Relaxed point defects in AgAu2O15Sc6Ga3 (Cmc21)

Each is one defect in a periodic cell, named by the atoms that it adds and removes. Nearby atoms may have rearranged, and its site needn't be the most stable one. Unless it was free, the lattice is the bulk crystal's, which may come from another functional.

One interstitial Ga atom (Ag6Au12Ga19O90Sc36, charge +1), loosely relaxed in r2SCAN:
163
Lattice="-9.7895 0 0 -4.8947 -8.4784 0 0 0 23.925" pbc="T T T"
Ag -14.544 -8.367 0.011
Au -8.125 -8.393 0.028
Au -6.626 -5.913 0.02
Ag -9.75 -5.605 0.036
Au -3.261 -5.624 0.034
Au -11.362 -2.897 0.03
Au -8.454 -2.748 0.025
Au -6.523 -0.08 0.019
Ga -4.021 -2.318 0.444
O -6.51 -5.728 2.045
O -14.567 -8.415 2.103
O -8.174 -8.41 2.078
O -9.672 -5.59 2.123
O -3.275 -5.553 2.072
O -11.383 -2.876 2.081
O -8.223 -2.756 2.051
O -6.458 -0.063 2.062
O -4.68 -2.706 2.186
Sc -11.365 -6.564 2.85
Sc -6.482 -3.74 2.861
Sc -1.555 -0.896 2.906
Sc -4.841 -6.581 3.145
Sc -8.124 -6.552 3.225
Sc -9.742 -3.759 3.192
Sc -8.124 -0.899 3.184
Sc -3.206 -3.749 3.332
Sc -4.852 -0.896 3.307
O -6.472 -7.606 4.065
O -12.909 -7.441 4.055
O -9.856 -7.442 4.079
O -11.361 -4.813 4.081
O -7.99 -4.601 4.055
O -4.977 -4.649 4.05
O -6.501 -1.982 4.05
O -9.838 -1.814 4.067
O -3.079 -1.767 4.102
O -8.12 -6.561 5.79
O -9.744 -3.75 5.844
O -3.231 -3.744 5.771
O -8.118 -0.911 5.817
O -4.86 -0.922 5.804
O -4.85 -6.571 5.868
Ga -13.011 -7.509 6.007
Ga -9.749 -7.508 6.021
Ga -6.485 -7.504 6.01
Ga -11.379 -4.687 6.021
Ga -8.113 -4.682 6.013
Ga -4.859 -4.694 6.013
Ga -9.744 -1.864 6.01
Ga -6.496 -1.859 6.011
Ga -3.214 -1.854 6.032
O -11.38 -6.569 6.278
O -6.481 -3.74 6.266
O -1.577 -0.908 6.283
O -13.094 -7.57 7.94
O -9.644 -7.582 7.934
O -6.509 -7.39 7.936
O -8.2 -4.745 7.937
O -4.747 -4.74 7.934
O -11.403 -4.563 7.935
O -9.645 -1.927 7.936
O -3.312 -1.918 7.937
O -6.492 -1.74 7.934
Sc -11.368 -6.564 8.741
Sc -6.469 -3.735 8.739
Sc -1.571 -0.907 8.738
Sc -4.851 -6.585 9.033
Sc -9.745 -3.758 9.043
Sc -8.125 -6.563 9.066
Sc -3.233 -3.74 9.071
Sc -8.127 -0.91 9.056
Sc -4.854 -0.931 9.055
O -11.375 -8.38 9.937
O -12.952 -5.671 9.94
O -9.822 -5.665 9.883
O -6.476 -5.554 9.934
O -8.054 -2.843 9.934
O -4.924 -2.838 9.886
O -1.584 -2.728 9.936
O -3.158 -0.018 9.938
O -0.029 -0.011 9.882
Au -11.378 -8.416 11.965
Au -13.036 -5.657 11.969
Ag -9.853 -5.721 11.969
Au -6.48 -5.593 11.962
Ag -4.949 -2.903 11.964
Au -11.376 -2.771 11.965
Au -8.141 -2.825 11.96
Ag -0.051 -0.076 11.968
Au -3.243 0 11.965
O -11.378 -8.455 13.991
O -8.23 -8.457 13.99
O -6.485 -5.629 13.988
O -3.329 -5.633 13.996
O -4.912 -2.904 14.039
O -11.378 -2.81 13.992
O -8.227 -2.808 13.985
O -9.808 -5.729 14.053
O -9.802 -0.078 14.053
Sc -13.077 -7.554 14.909
Sc -6.532 -7.554 14.895
Sc -11.423 -4.733 14.926
Sc -8.19 -4.73 14.898
Sc -6.533 -1.902 14.879
Sc -3.291 -1.905 14.88
Sc -9.807 -7.528 15.186
Sc -4.912 -4.705 15.168
Sc -9.805 -1.882 15.177
O -4.916 -6.681 15.994
O -11.527 -6.573 15.995
O -8.072 -6.566 15.994
O -9.793 -3.849 15.987
O -6.629 -3.728 15.995
O -3.198 -3.725 15.991
O -4.912 -1.046 15.997
O -8.066 -0.924 15.999
O -1.748 -0.915 15.999
O -9.802 -7.533 17.695
O -4.907 -4.712 17.733
O -9.802 -1.886 17.71
Ga -8.166 -6.605 17.935
Ga -4.901 -6.604 17.927
Ga -9.804 -3.774 17.934
Ga -6.558 -3.789 17.918
Ga -3.259 -3.784 17.922
Ga -1.651 -0.951 17.927
Ga -8.165 -0.946 17.929
Ga -4.903 -0.943 17.914
O -13.062 -7.545 18.047
Ga -11.435 -6.603 17.954
O -11.419 -4.728 18.006
O -6.534 -7.545 18.091
O -8.188 -4.727 18.055
O -6.53 -1.901 18.144
O -3.282 -1.902 18.117
O -8.253 -6.653 19.891
O -11.375 -6.644 19.907
O -4.894 -6.521 19.879
O -6.524 -3.869 19.874
O -3.292 -3.862 19.869
O -9.82 -3.69 19.889
O -8.265 -0.98 19.878
O -1.57 -0.999 19.879
O -4.9 -0.794 19.86
Sc -6.52 -1.887 20.669
Sc -3.298 -1.903 20.725
Sc -13.081 -7.557 20.835
Sc -6.53 -7.558 20.77
Sc -8.211 -4.739 20.791
Sc -11.422 -4.736 20.853
Sc -4.898 -4.713 20.949
Sc -9.814 -1.871 21.022
Sc -9.81 -7.536 21.059
O -4.911 -2.765 21.651
O -4.917 -8.426 21.854
O -13.038 -5.684 21.925
O -6.599 -5.726 21.912
O -9.802 -5.611 21.875
O -8.171 -2.859 21.915
O -1.689 -2.859 21.917
O -6.59 -0.071 21.904
O -3.217 -0.029 21.913
Ag -5.965 -3.396 23.493

One interstitial Ga atom (Ag6Au12Ga19O90Sc36, charge +2, atomic moments summing to 0.9 μB), loosely relaxed in r2SCAN:
163
Lattice="-9.7895 0 0 -4.8947 -8.4784 0 0 0 23.925" pbc="T T T"
Ag -14.543 -8.365 0.01
Au -8.124 -8.361 0.017
Au -6.63 -5.89 0.014
Ag -9.758 -5.604 0.027
Au -3.273 -5.62 0.025
Au -11.346 -2.922 0.019
Au -8.444 -2.767 0.028
Au -6.525 -0.093 0.021
Ga -3.91 -2.241 0.421
O -6.52 -5.727 2.034
O -8.232 -2.763 2.048
O -14.573 -8.418 2.095
O -8.182 -8.416 2.057
O -9.684 -5.593 2.104
O -3.289 -5.559 2.056
O -11.393 -2.879 2.059
O -4.701 -2.711 2.052
O -6.471 -0.07 2.055
Sc -11.376 -6.568 2.844
Sc -6.505 -3.751 2.878
Sc -1.558 -0.897 2.913
Sc -8.134 -6.554 3.225
Sc -4.849 -6.584 3.156
Sc -9.751 -3.765 3.198
Sc -8.133 -0.902 3.203
Sc -3.208 -3.764 3.313
Sc -4.867 -0.89 3.292
O -6.488 -7.612 4.05
O -12.914 -7.44 4.041
O -8.002 -4.608 4.043
O -4.979 -4.631 4.026
O -6.487 -1.993 4.029
O -9.864 -7.451 4.059
O -11.377 -4.813 4.061
O -9.854 -1.822 4.055
O -3.114 -1.788 4.063
O -8.128 -6.564 5.766
O -4.858 -6.569 5.822
O -9.751 -3.755 5.814
O -3.235 -3.748 5.753
O -8.12 -0.918 5.767
O -4.865 -0.922 5.783
Ga -13.016 -7.512 6.003
Ga -9.753 -7.511 6.019
Ga -6.492 -7.505 6.008
Ga -11.385 -4.688 6.019
Ga -8.12 -4.686 6.017
Ga -4.862 -4.693 6.01
Ga -9.749 -1.867 6.01
Ga -6.498 -1.862 6.01
Ga -3.224 -1.86 6.021
O -6.487 -3.743 6.241
O -1.589 -0.914 6.247
O -11.383 -6.571 6.254
O -13.103 -7.576 7.924
O -9.648 -7.585 7.926
O -6.511 -7.393 7.924
O -8.205 -4.747 7.93
O -4.754 -4.746 7.925
O -11.406 -4.566 7.927
O -9.649 -1.928 7.924
O -3.318 -1.921 7.924
O -6.501 -1.742 7.924
Sc -11.373 -6.568 8.741
Sc -6.474 -3.739 8.745
Sc -1.579 -0.912 8.739
Sc -4.857 -6.589 9.036
Sc -9.752 -3.761 9.047
Sc -8.13 -6.567 9.066
Sc -3.238 -3.743 9.068
Sc -8.132 -0.913 9.059
Sc -4.859 -0.935 9.053
O -11.381 -8.383 9.933
O -12.956 -5.676 9.934
O -9.827 -5.669 9.879
O -6.482 -5.558 9.932
O -8.06 -2.845 9.933
O -4.93 -2.841 9.881
O -1.591 -2.73 9.932
O -3.163 -0.022 9.934
O -0.036 -0.015 9.878
Au -11.379 -8.418 11.965
Au -13.038 -5.659 11.966
Ag -9.854 -5.725 11.969
Au -6.481 -5.595 11.963
Ag -4.951 -2.903 11.965
Au -11.376 -2.772 11.964
Au -8.143 -2.827 11.964
Ag -0.054 -0.076 11.967
Au -3.243 -0.001 11.965
O -11.374 -8.454 13.994
O -8.226 -8.455 13.993
O -6.482 -5.627 13.992
O -3.328 -5.632 13.995
O -4.909 -2.904 14.046
O -11.373 -2.808 13.994
O -8.225 -2.807 13.991
O -9.802 -5.729 14.056
O -9.8 -0.078 14.055
Sc -13.074 -7.553 14.903
Sc -6.528 -7.552 14.894
Sc -11.421 -4.731 14.911
Sc -8.184 -4.728 14.9
Sc -6.529 -1.902 14.887
Sc -3.287 -1.903 14.882
Sc -9.803 -7.529 15.183
Sc -4.909 -4.704 15.168
Sc -9.801 -1.881 15.176
O -4.91 -6.683 16.003
O -11.526 -6.566 16.007
O -8.068 -6.561 16.008
O -9.795 -3.858 16.005
O -6.629 -3.73 16.009
O -3.187 -3.728 16.001
O -4.906 -1.043 16.005
O -8.065 -0.918 16.006
O -1.743 -0.911 16.007
O -9.798 -7.536 17.724
O -9.796 -1.884 17.733
O -4.903 -4.709 17.75
Ga -11.434 -6.603 17.949
Ga -8.161 -6.602 17.938
Ga -4.897 -6.601 17.928
Ga -9.799 -3.773 17.938
Ga -6.545 -3.78 17.933
Ga -3.259 -3.779 17.925
Ga -8.159 -0.946 17.931
Ga -4.899 -0.945 17.921
Ga -1.644 -0.948 17.927
O -13.062 -7.546 18.088
O -6.527 -7.544 18.126
O -11.421 -4.725 18.078
O -8.173 -4.721 18.112
O -3.275 -1.896 18.137
O -6.525 -1.896 18.154
O -11.365 -6.654 19.915
O -8.251 -6.655 19.903
O -4.889 -6.504 19.896
O -6.487 -3.842 19.912
O -3.32 -3.839 19.893
O -9.81 -3.678 19.902
O -8.246 -0.989 19.897
O -1.566 -1.002 19.896
O -4.896 -0.823 19.891
Sc -6.521 -1.881 20.703
Sc -3.281 -1.898 20.724
Sc -13.077 -7.555 20.818
Sc -6.521 -7.551 20.752
Sc -11.417 -4.737 20.805
Sc -8.202 -4.734 20.772
Sc -4.889 -4.718 20.981
Sc -9.804 -1.867 21.025
Sc -9.808 -7.531 21.054
O -4.876 -2.757 21.789
O -4.909 -8.42 21.862
O -13.022 -5.682 21.926
O -6.598 -5.723 21.919
O -9.801 -5.603 21.878
O -8.166 -2.861 21.931
O -1.678 -2.868 21.923
O -6.584 -0.069 21.918
O -3.208 -0.019 21.92
Ag -5.922 -3.356 23.579

One interstitial Au atom (Ag6Au13Ga18O90Sc36, charge +3), loosely relaxed in r2SCAN:
163
Lattice="-9.7895 0 0 -4.8947 -8.4784 0 0 0 23.925" pbc="T T T"
Au -8.111 -8.448 0.022
Ag -14.497 -8.328 0.025
Ag -9.738 -5.575 0.021
Au -3.247 -5.608 0.034
Au -11.413 -2.889 0.024
Au -6.541 -0.09 0.029
Au -6.604 -6.113 0.054
Au -8.634 -2.585 0.077
Au -4.401 -2.512 0.07
O -8.194 -8.422 2.04
O -11.408 -2.892 2.044
O -6.517 -0.072 2.049
O -14.585 -8.428 2.106
O -6.534 -5.78 2.051
O -9.701 -5.605 2.102
O -3.308 -5.59 2.052
O -8.273 -2.741 2.068
O -4.747 -2.748 2.07
Sc -6.505 -3.754 2.831
Sc -11.389 -6.576 2.858
Sc -1.592 -0.918 2.886
Sc -8.157 -6.574 3.234
Sc -4.87 -6.602 3.182
Sc -9.776 -3.777 3.197
Sc -3.241 -3.755 3.242
Sc -8.155 -0.912 3.245
Sc -4.873 -0.924 3.189
O -8.019 -4.615 4.037
O -5.003 -4.643 4.019
O -6.497 -2.008 4.021
O -6.51 -7.641 4.06
O -9.884 -7.489 4.051
O -12.929 -7.443 4.058
O -11.407 -4.815 4.055
O -9.894 -1.834 4.064
O -3.141 -1.797 4.056
O -8.155 -6.578 5.774
O -4.883 -6.584 5.836
O -9.774 -3.771 5.839
O -3.261 -3.759 5.77
O -8.145 -0.933 5.759
O -4.887 -0.941 5.834
Ga -13.034 -7.523 6.003
Ga -9.78 -7.532 6.003
Ga -6.519 -7.525 6
Ga -11.413 -4.702 6.003
Ga -8.138 -4.698 5.999
Ga -4.888 -4.703 5.986
Ga -9.779 -1.881 6.003
Ga -6.517 -1.878 5.987
Ga -3.247 -1.872 6.003
O -11.403 -6.582 6.267
O -6.509 -3.755 6.257
O -1.616 -0.929 6.273
O -13.119 -7.589 7.93
O -9.673 -7.589 7.931
O -6.535 -7.407 7.93
O -8.221 -4.759 7.933
O -4.779 -4.759 7.925
O -11.431 -4.582 7.931
O -9.671 -1.934 7.929
O -3.331 -1.936 7.933
O -6.535 -1.757 7.925
Sc -11.39 -6.576 8.731
Sc -6.494 -3.749 8.724
Sc -1.601 -0.923 8.73
Sc -8.155 -6.577 9.046
Sc -4.88 -6.6 9.013
Sc -9.773 -3.775 9.015
Sc -3.263 -3.752 9.047
Sc -4.881 -0.95 9.016
Sc -8.154 -0.926 9.047
O -12.985 -5.685 9.949
O -9.846 -5.675 9.89
O -6.501 -5.573 9.945
O -8.088 -2.857 9.946
O -4.953 -2.85 9.89
O -1.607 -2.748 9.948
O -3.194 -0.031 9.949
O -0.055 -0.023 9.891
O -11.397 -8.399 9.951
Au -8.136 -8.471 11.968
Au -11.363 -8.403 11.971
Au -13.033 -5.657 11.97
Ag -9.839 -5.722 11.967
Au -6.461 -5.58 11.961
Ag -4.938 -2.897 11.965
Au -11.355 -2.757 11.967
Au -8.141 -2.819 11.963
Ag -9.827 -0.07 11.972
O -11.345 -8.429 13.996
O -8.191 -8.441 13.993
O -9.76 -5.71 14.046
O -6.448 -5.605 13.984
O -3.292 -5.624 13.995
O -4.867 -2.884 14.043
O -11.339 -2.784 13.993
O -8.19 -2.792 13.985
O -9.754 -0.054 14.057
Sc -6.488 -7.532 14.897
Sc -11.385 -4.716 14.908
Sc -8.147 -4.709 14.908
Sc -6.492 -1.884 14.894
Sc -3.254 -1.885 14.913
Sc -13.039 -7.535 14.956
Sc -9.767 -7.509 15.193
Sc -4.873 -4.684 15.177
Sc -9.763 -1.861 15.183
O -4.891 -6.651 16.005
O -11.472 -6.531 16.012
O -8.03 -6.537 16.013
O -9.76 -3.848 16.012
O -6.595 -3.712 16.018
O -3.144 -3.722 16.011
O -4.879 -1.025 16.011
O -8.025 -0.918 16.008
O -1.701 -0.883 16.006
O -9.76 -7.522 17.723
O -9.763 -1.865 17.727
O -4.871 -4.686 17.764
Ga -8.122 -6.587 17.94
Ga -4.859 -6.578 17.943
Ga -9.768 -3.755 17.937
Ga -3.224 -3.761 17.944
Ga -8.129 -0.93 17.944
Ga -4.863 -0.929 17.939
Ga -1.61 -0.928 17.931
O -13.029 -7.529 18.014
Ga -11.398 -6.594 17.965
Ga -6.503 -3.757 17.951
O -6.486 -7.522 18.143
O -11.389 -4.71 18.129
O -3.238 -1.877 18.113
O -8.126 -4.697 18.16
O -6.493 -1.88 18.174
O -11.338 -6.658 19.922
O -8.222 -6.645 19.899
O -4.826 -6.481 19.904
O -3.308 -3.804 19.91
O -9.773 -3.643 19.894
O -1.531 -0.984 19.891
O -8.204 -0.947 19.902
O -4.859 -0.815 19.906
O -6.425 -3.797 19.975
Sc -6.484 -7.536 20.748
Sc -8.19 -4.726 20.725
Sc -6.497 -1.822 20.703
Sc -11.379 -4.712 20.787
Sc -3.223 -1.862 20.768
Sc -13.034 -7.531 20.879
Sc -4.827 -4.717 21.003
Sc -9.788 -1.839 21.032
Sc -9.763 -7.509 21.079
O -4.876 -8.395 21.87
O -6.56 -5.763 21.926
O -12.966 -5.653 21.934
O -9.756 -5.569 21.858
O -8.187 -2.803 21.941
O -1.653 -2.847 21.922
O -4.769 -2.703 21.918
O -6.543 -0.054 21.928
O -3.166 -0.013 21.919
Ag -6.476 -3.695 23.241

One interstitial Au atom (Ag6Au13Ga18O90Sc36, charge +1), loosely relaxed in r2SCAN:
163
Lattice="-9.7895 0 0 -4.8947 -8.4784 0 0 0 23.925" pbc="T T T"
Au -11.423 -8.454 -0.002
Ag -9.721 -5.557 0.001
Au -6.523 -5.633 -0.002
Au -8.196 -2.862 0
Au -1.626 -2.803 0.001
Ag -4.822 -2.736 0.002
O -6.467 -5.677 2.027
O -3.324 -5.676 2.027
O -11.361 -2.852 2.03
O -8.22 -2.852 2.03
O -6.466 -0.024 2.027
O -3.325 -0.024 2.026
O -4.892 -8.396 2.084
O -9.786 -5.57 2.083
O -4.891 -2.744 2.088
Sc -11.406 -6.576 2.919
Sc -8.168 -6.576 2.926
Sc -6.512 -3.752 2.931
Sc -3.273 -3.753 2.938
Sc -8.167 -0.926 2.927
Sc -1.618 -0.925 2.921
Sc -4.894 -6.6 3.226
Sc -9.788 -3.776 3.229
Sc -4.893 -0.948 3.227
O -12.946 -7.573 4.038
O -6.634 -7.576 4.038
O -9.791 -7.431 4.038
O -11.52 -4.756 4.035
O -8.059 -4.753 4.037
O -4.896 -4.615 4.029
O -6.632 -1.919 4.034
O -3.157 -1.915 4.035
O -9.791 -1.781 4.037
O -4.899 -6.596 5.721
O -9.793 -3.771 5.724
O -4.899 -0.945 5.717
Ga -13.053 -7.53 5.964
Ga -9.793 -7.54 5.965
Ga -6.534 -7.529 5.966
Ga -11.43 -4.7 5.969
Ga -8.155 -4.699 5.972
Ga -4.898 -4.712 5.969
Ga -9.793 -1.888 5.968
Ga -6.532 -1.882 5.968
Ga -3.264 -1.88 5.967
O -6.521 -3.764 6.116
O -3.275 -3.762 6.11
O -11.417 -6.584 6.167
O -8.171 -6.583 6.165
O -8.167 -0.937 6.152
O -1.63 -0.936 6.157
O -9.792 -7.678 7.919
O -13.15 -7.469 7.911
O -6.436 -7.465 7.911
O -4.895 -4.819 7.923
O -11.351 -4.624 7.92
O -8.232 -4.623 7.925
O -9.791 -2.017 7.921
O -6.436 -1.832 7.914
O -3.359 -1.83 7.913
Sc -11.416 -6.573 8.743
Sc -8.166 -6.573 8.754
Sc -6.505 -3.758 8.81
Sc -3.283 -3.757 8.807
Sc -8.178 -0.929 8.759
Sc -1.615 -0.927 8.761
Sc -4.894 -6.605 9.104
Sc -9.79 -3.776 9.122
Sc -4.892 -0.962 9.085
O -9.801 -5.727 9.79
O -8.065 -8.462 9.926
O -12.977 -5.623 9.924
O -6.599 -5.619 9.923
O -4.896 -2.894 9.892
O -8.066 -2.755 9.932
O -1.728 -2.757 9.918
O -9.793 -0.072 9.86
O -6.626 0 9.925
Ag -9.863 -6.791 11.673
Au -1.853 -2.665 11.94
Ag -0.044 -0.034 11.943
Au -12.974 -5.616 11.954
Au -6.555 -5.644 11.952
Ag -4.918 -2.912 11.973
Au -7.932 -2.609 11.953
Au -6.727 -0.157 11.956
Au -3.049 -0.066 11.964
Au -9.716 -4.354 12.398
O -8.119 -8.421 13.989
O -6.478 -5.681 13.984
O -3.231 -5.573 13.989
O -1.643 -2.801 13.984
O -8.07 -2.689 13.995
O -6.502 -0.059 13.985
O -0.061 -0.011 14.03
O -9.867 -5.72 14.062
O -4.961 -2.835 14.055
Sc -13.068 -7.53 14.83
Sc -8.147 -4.706 14.861
Sc -3.291 -1.876 14.865
Sc -9.791 -7.527 15.087
Sc -6.507 -7.532 15.133
Sc -4.895 -4.687 15.055
Sc -9.794 -1.837 15.079
Sc -11.431 -4.714 15.186
Sc -6.51 -1.878 15.191
O -11.509 -6.665 16.002
O -4.8 -6.603 15.992
O -8.16 -6.498 15.993
O -9.697 -3.766 15.965
O -6.609 -3.841 16.007
O -3.279 -3.672 16.006
O -1.707 -0.992 16.007
O -4.797 -0.937 16.01
O -8.178 -0.827 16.008
O -11.409 -4.702 17.705
O -6.517 -1.876 17.72
O -9.785 -7.514 17.828
O -6.517 -7.525 17.759
O -4.891 -4.694 17.843
O -9.787 -1.872 17.827
Ga -4.893 -6.576 17.945
Ga -9.788 -3.75 17.943
Ga -11.421 -6.586 17.959
Ga -8.15 -6.587 17.95
Ga -6.524 -3.761 17.961
Ga -3.259 -3.761 17.959
Ga -8.155 -0.934 17.955
Ga -4.894 -0.918 17.967
Ga -1.63 -0.932 17.955
O -13.056 -7.525 18.194
O -8.165 -4.7 18.17
O -3.267 -1.874 18.182
O -8.135 -6.683 19.886
O -11.348 -6.515 19.886
O -4.988 -6.528 19.886
O -3.228 -3.862 19.885
O -9.888 -3.708 19.879
O -6.461 -3.692 19.888
O -8.127 -1.039 19.884
O -4.992 -0.877 19.889
O -1.56 -0.873 19.888
Sc -13.069 -7.528 20.696
Sc -8.175 -4.703 20.701
Sc -3.276 -1.877 20.705
Sc -9.789 -7.504 20.978
Sc -6.514 -7.526 21.007
Sc -11.409 -4.701 21.021
Sc -4.895 -4.683 20.971
Sc -9.79 -1.855 20.97
Sc -6.517 -1.875 21.024
O -14.616 -8.435 21.836
O -9.721 -5.607 21.842
O -4.825 -2.784 21.84
O -11.476 -8.418 21.894
O -13.064 -5.704 21.893
O -6.579 -5.594 21.893
O -8.171 -2.879 21.895
O -1.683 -2.767 21.896
O -3.272 -0.052 21.891
Ag -14.618 -8.387 23.922
Au -3.299 -5.688 23.922
Au -3.298 -0.037 23.921

One interstitial Au atom (Ag6Au13Ga18O90Sc36, charge +2, atomic moments summing to 0.9 μB), loosely relaxed in r2SCAN:
163
Lattice="-9.7895 0 0 -4.8947 -8.4784 0 0 0 23.925" pbc="T T T"
Au -8.108 -8.453 0.018
Ag -14.498 -8.329 0.021
Au -13.03 -5.621 0.032
Ag -9.735 -5.57 0.023
Au -11.415 -2.884 0.022
Au -6.543 -0.074 0.027
Au -6.599 -6.119 0.052
Au -8.642 -2.568 0.077
Au -4.41 -2.512 0.065
O -8.194 -8.423 2.042
O -11.409 -2.894 2.048
O -14.585 -8.429 2.109
O -6.531 -5.78 2.056
O -9.699 -5.605 2.107
O -3.307 -5.593 2.054
O -4.749 -2.751 2.073
O -8.268 -2.742 2.076
O -6.518 -0.07 2.051
Sc -6.504 -3.756 2.826
Sc -11.389 -6.577 2.855
Sc -1.592 -0.92 2.878
Sc -8.155 -6.575 3.23
Sc -4.871 -6.602 3.178
Sc -9.775 -3.776 3.194
Sc -3.24 -3.757 3.237
Sc -8.155 -0.915 3.24
Sc -4.872 -0.925 3.18
O -8.018 -4.617 4.039
O -5 -4.643 4.021
O -6.494 -2.007 4.023
O -6.51 -7.643 4.061
O -9.882 -7.491 4.052
O -12.927 -7.444 4.059
O -11.406 -4.815 4.057
O -9.893 -1.833 4.066
O -3.141 -1.797 4.055
O -8.153 -6.578 5.772
O -4.881 -6.584 5.834
O -9.772 -3.771 5.836
O -3.259 -3.76 5.767
O -8.143 -0.933 5.758
O -4.885 -0.941 5.838
Ga -13.033 -7.523 6.002
Ga -9.778 -7.533 6.002
Ga -6.517 -7.525 6
Ga -11.411 -4.701 6.003
Ga -8.137 -4.698 6
Ga -4.886 -4.704 5.986
Ga -9.777 -1.881 6.003
Ga -6.515 -1.878 5.987
Ga -3.245 -1.873 6.002
O -11.401 -6.582 6.265
O -6.507 -3.756 6.254
O -1.614 -0.929 6.272
O -13.119 -7.589 7.927
O -9.67 -7.588 7.929
O -6.533 -7.406 7.928
O -8.221 -4.759 7.93
O -4.776 -4.759 7.923
O -11.428 -4.581 7.929
O -9.668 -1.935 7.927
O -3.329 -1.937 7.931
O -6.534 -1.757 7.923
Sc -11.389 -6.577 8.731
Sc -6.493 -3.75 8.725
Sc -1.6 -0.924 8.73
Sc -4.878 -6.599 9.017
Sc -9.771 -3.774 9.022
Sc -4.879 -0.95 9.019
Sc -8.152 -6.578 9.052
Sc -3.26 -3.753 9.051
Sc -8.151 -0.926 9.052
O -11.396 -8.398 9.942
O -12.98 -5.686 9.942
O -9.845 -5.676 9.884
O -6.5 -5.571 9.939
O -8.084 -2.858 9.94
O -4.951 -2.85 9.883
O -1.606 -2.746 9.942
O -3.19 -0.033 9.942
O -0.054 -0.023 9.884
Au -8.133 -8.476 11.967
Au -11.367 -8.41 11.969
Au -13.033 -5.657 11.969
Ag -9.839 -5.721 11.968
Au -6.468 -5.586 11.962
Ag -4.938 -2.896 11.965
Au -11.362 -2.763 11.967
Au -8.138 -2.823 11.964
Ag -0.04 -0.07 11.97
O -11.342 -8.43 13.999
O -8.192 -8.438 13.998
O -6.446 -5.604 13.991
O -3.293 -5.618 13.999
O -11.338 -2.784 13.999
O -8.191 -2.788 13.993
O -9.763 -5.71 14.054
O -4.869 -2.884 14.05
O -9.759 -0.055 14.06
Sc -13.039 -7.533 14.934
Sc -6.49 -7.53 14.897
Sc -11.386 -4.713 14.909
Sc -8.146 -4.708 14.903
Sc -6.493 -1.882 14.895
Sc -3.253 -1.884 14.906
Sc -9.768 -7.509 15.194
Sc -4.873 -4.683 15.181
Sc -9.764 -1.86 15.186
O -4.884 -6.656 16.008
O -11.481 -6.534 16.015
O -8.031 -6.535 16.017
O -9.759 -3.848 16.015
O -6.599 -3.712 16.021
O -3.145 -3.717 16.015
O -4.877 -1.025 16.014
O -8.026 -0.907 16.011
O -1.705 -0.883 16.01
O -9.762 -7.52 17.722
O -9.762 -1.865 17.725
O -4.873 -4.686 17.756
Ga -8.124 -6.586 17.943
Ga -4.861 -6.577 17.943
Ga -9.768 -3.754 17.94
Ga -3.228 -3.761 17.947
Ga -8.128 -0.929 17.944
Ga -4.865 -0.928 17.941
Ga -1.612 -0.929 17.932
O -13.031 -7.528 18.049
Ga -11.4 -6.591 17.964
Ga -6.504 -3.756 17.955
O -6.488 -7.522 18.139
O -11.391 -4.707 18.123
O -3.241 -1.877 18.121
O -8.127 -4.696 18.159
O -6.494 -1.88 18.167
O -11.331 -6.651 19.92
O -8.225 -6.644 19.898
O -4.836 -6.472 19.902
O -3.313 -3.81 19.911
O -9.775 -3.645 19.894
O -8.205 -0.957 19.9
O -1.529 -0.985 19.887
O -4.865 -0.814 19.905
O -6.423 -3.798 19.971
Sc -8.186 -4.724 20.732
Sc -6.499 -1.827 20.72
Sc -6.485 -7.536 20.751
Sc -11.38 -4.711 20.795
Sc -3.225 -1.863 20.764
Sc -13.036 -7.53 20.856
Sc -4.833 -4.715 21.023
Sc -9.788 -1.84 21.039
Sc -9.764 -7.51 21.085
O -4.875 -8.393 21.858
O -6.562 -5.764 21.919
O -12.965 -5.661 21.929
O -9.754 -5.568 21.858
O -8.179 -2.803 21.932
O -1.657 -2.847 21.915
O -4.775 -2.701 21.909
O -6.55 -0.046 21.922
O -3.167 -0.016 21.911
Ag -6.489 -3.703 23.28
